Relaxed crystal structures

GaV4S8 (F-43m), relaxed in PBE:
{"group": "F-43m", "cell": {"a": 9.728}, "sites": [["Ga", "4a", 0, 0, 0], ["V", "16e", 0.394, 0.394, 0.394], ["S", "16e", 0.1367, 0.1367, 0.1367], ["S", "16e", 0.6287, 0.6287, 0.6287]]}

VO(SO4) (P4/n), relaxed in PBE:
{"group": "P4/n", "origin": 2, "cell": {"a": 6.088, "c": 5.334}, "sites": [["V", "2c", 0.25, 0.25, 0.2538], ["S", "2a", 0.25, 0.75, 0], ["O", "2c", 0.25, 0.25, 0.5485], ["O", "8g", 0.3165, 0.5626, 0.1622]]}

MnVOF4 (Cc), relaxed in PBE:
{"group": "Cc", "cell": {"a": 8.727, "b": 6.152, "c": 7.71, "beta": 117.11}, "sites": [["Mn", "4a", 0, 0.5498, 0.25], ["V", "4a", -0.0014, -0.0097, 0.0203], ["O", "4a", -0.0007, -0.1093, 0.2208], ["F", "4a", -0.0219, 0.3042, 0.0257], ["F", "4a", 0.0234, -0.2873, -0.0763], ["F", "4a", 0.239, 0.0435, 0.106], ["F", "4a", -0.2418, -0.0274, -0.1564]]}

LiMnVF6 (P-31c), relaxed in PBE:
{"group": "P-31c", "cell": {"a": 5.12, "c": 9.334}, "sites": [["Mn", "2b", 0, 0, 0], ["Li", "2c", "1/3", "2/3", 0.25], ["V", "2d", "2/3", "1/3", 0.25], ["F", "12i", 0.3506, 0.0139, 0.1336]]}

Mn2VF6 (P-31m), relaxed in PBE:
{"group": "P-31m", "cell": {"a": 5.433, "c": 4.524}, "sites": [["V", "1a", 0, 0, 0], ["Mn", "2d", "1/3", "2/3", 0.5], ["F", "6k", 0.3253, 0, 0.2543]]}

Mn2VF6 (P42/mnm), relaxed in PBE:
{"group": "P4_2/mnm", "cell": {"a": 4.894, "c": 9.938}, "sites": [["V", "2a", 0, 0, 0], ["Mn", "4e", 0, 0, 0.3344], ["F", "4f", 0.3008, 0.3008, 0], ["F", "8j", 0.3072, 0.3072, 0.3362]]}

MnVF6 (R-3), relaxed in PBE:
{"group": "R-3", "cell": {"a": 5.39, "c": 13.749}, "sites": [["V", "3a", 0, 0, 0], ["Mn", "3b", 0, 0, 0.5], ["F", "18f", 0.2378, 0.3128, 0.079]]}

CrVO4 (I41md), relaxed in PBE:
{"group": "I4_1md", "cell": {"a": 6.434, "c": 5.732}, "sites": [["Cr", "4a", 0, 0, 0], ["V", "4a", 0, 0, 0.4894], ["O", "8b", 0, 0.2003, 0.2628], ["O", "8b", 0, 0.1922, 0.7428]]}

MnVO4 (C2/c), relaxed in PBE:
{"group": "C2/c", "cell": {"a": 5.662, "b": 8.28, "c": 6.527, "beta": 96.12}, "sites": [["Mn", "4a", 0, 0, 0], ["V", "4e", 0, 0.3481, 0.25], ["O", "8f", 0.0061, 0.2259, 0.0438], ["O", "8f", 0.2411, -0.0303, 0.2267]]}

FeVOF5 (P21), relaxed in PBE:
{"group": "P2_1", "cell": {"a": 5.412, "b": 5.437, "c": 7.741, "beta": 89.92}, "sites": [["V", "2a", 0.2787, 0.036, 0.7519], ["Fe", "2a", 0.76, 0.5117, 0.7493], ["O", "2a", 0.4764, 0.2609, 0.7624], ["F", "2a", 0.0271, 0.7432, 0.7368], ["F", "2a", 0.5104, 0.776, 0.7649], ["F", "2a", 0.9868, 0.2265, 0.7355], ["F", "2a", 0.2198, 1.0023, -0.0082], ["F", "2a", 0.2769, 0.0047, 0.5082]]}
